Relaxed structures from a DFT study of RhH(PF3)4 adsorbed on Si-terminated MnP-type RhSi(011) (axes b < a < c)

They can include metastable forms and reference structures, such as a clean host or a free molecule. Learned potentials proposed many of the starting structures, and made any amorphous part.

A slab (F12HP4Rh49Si48), relaxed in rev-vdW-DF2 with the first 48 atoms held:
114
Lattice="13.2151 0 0 -5.5688 11.9845 0 0 0 27.5" pbc="T T F"
Si 12.645 1.027 6
Si 5.431 1.414 6
Si 7.949 4.023 6
Si 0.735 4.41 6
Si 3.253 7.019 6
Si 9.255 7.406 6
Si -1.443 10.016 6
Si 4.559 10.403 6
Rh 10.353 0.718 6.726
Rh 1.421 2.201 6.726
Rh 5.657 3.714 6.726
Rh 9.94 5.197 6.726
Rh 0.961 6.71 6.726
Rh 5.244 8.194 6.726
Rh -3.735 9.707 6.726
Rh 0.548 11.19 6.726
Rh 3.475 0.243 6.992
Rh 7.711 1.756 6.992
Rh -1.221 3.239 6.992
Rh 3.015 4.752 6.992
Rh 7.298 6.235 6.992
Rh -1.681 7.748 6.992
Rh 2.602 9.231 6.992
Rh 6.838 10.744 6.992
Si 3.701 2.543 7.718
Si 9.702 2.93 7.718
Si -0.995 5.539 7.718
Si 5.006 5.926 7.718
Si 7.524 8.535 7.718
Si 0.31 8.922 7.718
Si 2.828 11.531 7.718
Si -4.386 11.918 7.718
Si 0.161 2.173 8.795
Si 6.162 2.559 8.795
Si 8.68 5.169 8.795
Si 1.466 5.556 8.795
Si 3.984 8.165 8.795
Si -3.23 8.552 8.795
Si -0.712 11.161 8.795
Si 5.289 11.548 8.795
Rh 6.848 0.35 9.521
Rh 11.084 1.863 9.521
Rh 2.152 3.346 9.521
Rh 6.388 4.859 9.521
Rh -2.544 6.343 9.521
Rh 1.692 7.856 9.521
Rh 5.975 9.339 9.521
Rh -3.004 10.852 9.521
Rh 4.223 1.396 9.731
Rh 8.442 2.919 9.731
Rh -0.472 4.393 9.731
Rh 3.745 5.917 9.73
Rh 8.046 7.388 9.731
Rh -0.951 8.912 9.728
Rh 3.351 10.384 9.729
Rh 7.569 11.908 9.732
Si 9.125 0.709 10.485
Si 1.93 1.084 10.486
Si 4.43 3.706 10.484
Si 10.448 4.081 10.482
Si -0.265 6.705 10.483
Si 5.751 7.077 10.485
Si 8.253 9.697 10.486
Si 1.057 10.072 10.479
Si 5.621 0.476 11.664
Si 11.713 0.804 11.665
Si 0.927 3.466 11.662
Si 7.017 3.802 11.664
Si 9.444 6.471 11.664
Si 2.313 6.802 11.672
Si 4.75 9.465 11.663
Si -2.375 9.792 11.662
Rh 3.322 0.18 12.268
Rh 7.718 1.59 12.269
Rh -1.376 3.174 12.262
Rh 3.022 4.587 12.264
Rh 7.144 6.173 12.268
Rh -1.668 7.582 12.261
Rh 2.447 9.165 12.255
Rh 6.846 10.579 12.271
Rh 0.724 1.179 12.509
Rh 5.023 2.652 12.508
Rh 9.242 4.176 12.506
Rh 0.328 5.641 12.493
Rh 4.545 7.174 12.504
Rh 8.848 8.645 12.51
Rh -0.149 10.162 12.494
Rh 4.15 11.639 12.507
Si 9.945 1.962 13.046
Si 2.72 2.356 13.048
Si 5.247 4.959 13.044
Si -1.977 5.353 13.033
Si 6.544 8.348 13.047
Si -4.142 10.95 13.047
Si 1.846 11.34 13.036
Si 0.557 7.949 13.104
H 0.699 7.827 15.195
F 1.144 4.763 15.685
F 3.808 7.617 15.758
F -2.314 8.812 15.831
F -0.774 10.616 15.765
F 3.152 9.894 15.937
F -1.15 5.148 16.172
P 2.814 8.504 16.606
P -1.003 9.28 16.575
P 0.272 5.646 16.659
Rh 0.691 7.837 16.858
F 0.378 4.736 17.949
F 3.709 8.666 17.901
F -1.686 9.909 17.855
P 0.679 7.89 19.102
F 0.928 9.261 19.829
F 1.717 7.012 19.889
F -0.626 7.454 19.863

A slab (F12HP4Rh49Si48), relaxed in rev-vdW-DF2 with the first 48 atoms held:
114
Lattice="13.2151 0 0 -5.5688 11.9845 0 0 0 27.5" pbc="T T F"
Si 12.645 1.027 6
Si 5.431 1.414 6
Si 7.949 4.023 6
Si 0.735 4.41 6
Si 3.253 7.019 6
Si 9.255 7.406 6
Si -1.443 10.016 6
Si 4.559 10.403 6
Rh 10.353 0.718 6.726
Rh 1.421 2.201 6.726
Rh 5.657 3.714 6.726
Rh 9.94 5.197 6.726
Rh 0.961 6.71 6.726
Rh 5.244 8.194 6.726
Rh -3.735 9.707 6.726
Rh 0.548 11.19 6.726
Rh 3.475 0.243 6.992
Rh 7.711 1.756 6.992
Rh -1.221 3.239 6.992
Rh 3.015 4.752 6.992
Rh 7.298 6.235 6.992
Rh -1.681 7.748 6.992
Rh 2.602 9.231 6.992
Rh 6.838 10.744 6.992
Si 3.701 2.543 7.718
Si 9.702 2.93 7.718
Si -0.995 5.539 7.718
Si 5.006 5.926 7.718
Si 7.524 8.535 7.718
Si 0.31 8.922 7.718
Si 2.828 11.531 7.718
Si -4.386 11.918 7.718
Si 0.161 2.173 8.795
Si 6.162 2.559 8.795
Si 8.68 5.169 8.795
Si 1.466 5.556 8.795
Si 3.984 8.165 8.795
Si -3.23 8.552 8.795
Si -0.712 11.161 8.795
Si 5.289 11.548 8.795
Rh 6.848 0.35 9.521
Rh 11.084 1.863 9.521
Rh 2.152 3.346 9.521
Rh 6.388 4.859 9.521
Rh -2.544 6.343 9.521
Rh 1.692 7.856 9.521
Rh 5.975 9.339 9.521
Rh -3.004 10.852 9.521
Rh 4.224 1.396 9.729
Rh 8.442 2.919 9.732
Rh -0.474 4.392 9.731
Rh 3.746 5.916 9.731
Rh 8.046 7.389 9.731
Rh -0.951 8.914 9.73
Rh 3.35 10.384 9.731
Rh 7.568 11.909 9.728
Si 9.126 0.708 10.487
Si 1.929 1.083 10.479
Si 4.429 3.706 10.483
Si 10.449 4.08 10.486
Si -0.266 6.702 10.483
Si 5.752 7.078 10.484
Si 8.256 9.701 10.483
Si 1.057 10.073 10.485
Si 5.624 0.476 11.664
Si 11.712 0.803 11.662
Si 0.924 3.473 11.663
Si 7.018 3.801 11.665
Si 9.445 6.463 11.662
Si 2.321 6.799 11.664
Si 4.75 9.468 11.665
Si -2.384 9.797 11.672
Rh 3.321 0.177 12.253
Rh 7.718 1.591 12.271
Rh -1.374 3.176 12.268
Rh 3.022 4.587 12.266
Rh 7.143 6.171 12.263
Rh -1.676 7.583 12.261
Rh 2.449 9.171 12.268
Rh 6.853 10.577 12.26
Rh 0.723 1.174 12.496
Rh 5.023 2.651 12.505
Rh 9.243 4.175 12.509
Rh 0.326 5.649 12.508
Rh 4.546 7.173 12.508
Rh 8.847 8.639 12.494
Rh -0.151 10.169 12.505
Rh 4.152 11.641 12.512
Si 9.946 1.962 13.048
Si 2.718 2.353 13.028
Si 5.247 4.958 13.045
Si -1.976 5.352 13.047
Si 0.551 7.956 13.042
Si 6.542 8.35 13.04
Si 1.846 11.344 13.05
Si -4.135 10.947 13.105
H -3.876 10.856 15.173
F 12.49 0.812 15.688
F 8.906 7.683 15.685
F -2.012 8.265 15.847
F -0.958 11.9 15.802
F 6.1 10.582 15.939
F 3.113 1.73 16.138
P -3.382 8.635 16.538
P 7.2 11.52 16.573
P 3.355 0.265 16.688
Rh -3.908 10.792 16.836
F -3.239 7.712 17.816
F 6.393 11.957 17.862
F 4.119 0.665 18.015
P -3.974 10.713 19.08
F 8.158 9.813 19.777
F 1.346 0.06 19.877
F -2.706 10.205 19.856

A slab (F12HP4Rh49Si48), relaxed in rev-vdW-DF2 with the first 48 atoms held:
114
Lattice="13.2151 0 0 -5.5688 11.9845 0 0 0 27.5" pbc="T T F"
Si 12.645 1.027 6
Si 5.431 1.414 6
Si 7.949 4.023 6
Si 0.735 4.41 6
Si 3.253 7.019 6
Si 9.255 7.406 6
Si -1.443 10.016 6
Si 4.559 10.403 6
Rh 10.353 0.718 6.726
Rh 1.421 2.201 6.726
Rh 5.657 3.714 6.726
Rh 9.94 5.197 6.726
Rh 0.961 6.71 6.726
Rh 5.244 8.194 6.726
Rh -3.735 9.707 6.726
Rh 0.548 11.19 6.726
Rh 3.475 0.243 6.992
Rh 7.711 1.756 6.992
Rh -1.221 3.239 6.992
Rh 3.015 4.752 6.992
Rh 7.298 6.235 6.992
Rh -1.681 7.748 6.992
Rh 2.602 9.231 6.992
Rh 6.838 10.744 6.992
Si 3.701 2.543 7.718
Si 9.702 2.93 7.718
Si -0.995 5.539 7.718
Si 5.006 5.926 7.718
Si 7.524 8.535 7.718
Si 0.31 8.922 7.718
Si 2.828 11.531 7.718
Si -4.386 11.918 7.718
Si 0.161 2.173 8.795
Si 6.162 2.559 8.795
Si 8.68 5.169 8.795
Si 1.466 5.556 8.795
Si 3.984 8.165 8.795
Si -3.23 8.552 8.795
Si -0.712 11.161 8.795
Si 5.289 11.548 8.795
Rh 6.848 0.35 9.521
Rh 11.084 1.863 9.521
Rh 2.152 3.346 9.521
Rh 6.388 4.859 9.521
Rh -2.544 6.343 9.521
Rh 1.692 7.856 9.521
Rh 5.975 9.339 9.521
Rh -3.004 10.852 9.521
Rh 4.224 1.395 9.73
Rh 8.442 2.921 9.729
Rh -0.473 4.391 9.731
Rh 3.746 5.915 9.731
Rh 8.046 7.388 9.732
Rh -0.95 8.913 9.731
Rh 3.351 10.383 9.728
Rh 7.569 11.908 9.732
Si 9.125 0.708 10.479
Si 1.93 1.085 10.484
Si 4.431 3.704 10.484
Si 10.449 4.08 10.485
Si -0.265 6.7 10.482
Si 5.752 7.076 10.486
Si 8.252 9.697 10.486
Si 1.06 10.076 10.483
Si 5.63 0.469 11.671
Si 11.714 0.804 11.664
Si 0.927 3.471 11.664
Si 7.018 3.802 11.663
Si 9.444 6.467 11.665
Si 2.325 6.798 11.664
Si 4.748 9.463 11.662
Si -2.38 9.792 11.661
Rh 3.323 0.179 12.264
Rh 7.716 1.587 12.255
Rh -1.374 3.175 12.269
Rh 3.024 4.586 12.268
Rh 7.145 6.172 12.271
Rh -1.674 7.58 12.261
Rh 2.446 9.172 12.261
Rh 6.845 10.579 12.269
Rh 0.725 1.179 12.508
Rh 5.026 2.651 12.504
Rh 9.243 4.174 12.507
Rh 0.329 5.647 12.506
Rh 4.547 7.172 12.51
Rh 8.846 8.643 12.509
Rh -0.155 10.165 12.493
Rh 4.146 11.637 12.494
Si 9.942 1.959 13.037
Si 2.722 2.354 13.043
Si 5.249 4.958 13.047
Si -1.975 5.351 13.046
Si 0.555 7.953 13.032
Si 6.543 8.349 13.048
Si -4.143 10.95 13.048
Si 1.842 11.345 13.103
H 1.641 11.432 15.194
F 5.592 2.125 15.743
F -1.304 10.456 15.675
F 3.877 9.212 15.833
F 4.797 11.398 15.815
F 7.92 2.574 15.899
F 0.071 8.583 16.172
P 6.84 1.65 16.585
P 3.693 10.581 16.595
P -0.126 10.078 16.655
Rh 1.639 11.442 16.856
F 6.588 2.534 17.874
F -0.992 9.767 17.942
F 4.542 10.236 17.884
P 1.671 11.472 19.102
F 8.345 0.332 19.832
F 5.981 0.026 19.872
F 1.86 10.116 19.874

A slab (F12HP4Rh49Si48), relaxed in rev-vdW-DF2 with the first 48 atoms held:
114
Lattice="13.2151 0 0 -5.5688 11.9845 0 0 0 27.5" pbc="T T F"
Si 12.645 1.027 6
Si 5.431 1.414 6
Si 7.949 4.023 6
Si 0.735 4.41 6
Si 3.253 7.019 6
Si 9.255 7.406 6
Si -1.443 10.016 6
Si 4.559 10.403 6
Rh 10.353 0.718 6.726
Rh 1.421 2.201 6.726
Rh 5.657 3.714 6.726
Rh 9.94 5.197 6.726
Rh 0.961 6.71 6.726
Rh 5.244 8.194 6.726
Rh -3.735 9.707 6.726
Rh 0.548 11.19 6.726
Rh 3.475 0.243 6.992
Rh 7.711 1.756 6.992
Rh -1.221 3.239 6.992
Rh 3.015 4.752 6.992
Rh 7.298 6.235 6.992
Rh -1.681 7.748 6.992
Rh 2.602 9.231 6.992
Rh 6.838 10.744 6.992
Si 3.701 2.543 7.718
Si 9.702 2.93 7.718
Si -0.995 5.539 7.718
Si 5.006 5.926 7.718
Si 7.524 8.535 7.718
Si 0.31 8.922 7.718
Si 2.828 11.531 7.718
Si -4.386 11.918 7.718
Si 0.161 2.173 8.795
Si 6.162 2.559 8.795
Si 8.68 5.169 8.795
Si 1.466 5.556 8.795
Si 3.984 8.165 8.795
Si -3.23 8.552 8.795
Si -0.712 11.161 8.795
Si 5.289 11.548 8.795
Rh 6.848 0.35 9.521
Rh 11.084 1.863 9.521
Rh 2.152 3.346 9.521
Rh 6.388 4.859 9.521
Rh -2.544 6.343 9.521
Rh 1.692 7.856 9.521
Rh 5.975 9.339 9.521
Rh -3.004 10.852 9.521
Rh 4.224 1.397 9.729
Rh 8.441 2.919 9.73
Rh -0.473 4.392 9.73
Rh 3.745 5.915 9.731
Rh 8.047 7.389 9.73
Rh -0.951 8.912 9.731
Rh 3.35 10.384 9.731
Rh 7.57 11.907 9.728
Si 9.126 0.709 10.487
Si 1.929 1.087 10.481
Si 4.431 3.704 10.486
Si 10.448 4.082 10.483
Si -0.267 6.702 10.483
Si 5.752 7.077 10.479
Si 8.257 9.69 10.493
Si 1.057 10.074 10.485
Si 5.627 0.48 11.664
Si 11.713 0.808 11.662
Si 0.929 3.477 11.664
Si 7.019 3.802 11.664
Si 9.447 6.478 11.667
Si 2.323 6.8 11.662
Si 4.748 9.468 11.662
Si -2.372 9.795 11.666
Rh 3.324 0.186 12.259
Rh 7.721 1.593 12.272
Rh -1.373 3.178 12.266
Rh 3.024 4.59 12.268
Rh 7.148 6.175 12.257
Rh -1.672 7.587 12.268
Rh 2.451 9.171 12.27
Rh 6.85 10.581 12.256
Rh 0.724 1.186 12.504
Rh 5.026 2.654 12.511
Rh 9.245 4.178 12.501
Rh 0.33 5.651 12.507
Rh 4.548 7.172 12.504
Rh -0.146 10.171 12.507
Rh 4.154 11.642 12.511
Rh 8.85 8.648 12.551
Si 9.949 1.965 13.049
Si 2.722 2.359 13.047
Si 5.251 4.961 13.044
Si -1.972 5.354 13.04
Si 0.557 7.956 13.041
Si 6.539 8.35 13.032
Si -4.142 10.963 13.028
Si 1.85 11.347 13.049
H 8.896 8.57 15.315
F -1.737 10.215 15.599
F 9.16 5.448 15.786
F 6.892 6.108 16.042
F -1.135 7.955 16.018
F 6.052 9.859 16.016
F 7.754 11.514 16.052
P -2.119 9.05 16.594
P 8.301 6.429 16.679
P 7.407 10.151 16.775
Rh 8.952 8.547 16.945
F -1.229 9.503 17.822
F 8.173 5.503 17.957
F 6.79 10.761 18.098
P 9.052 8.518 19.195
F -3.151 7.54 19.895
F 7.761 8.146 20.01
F -3.777 9.839 19.954
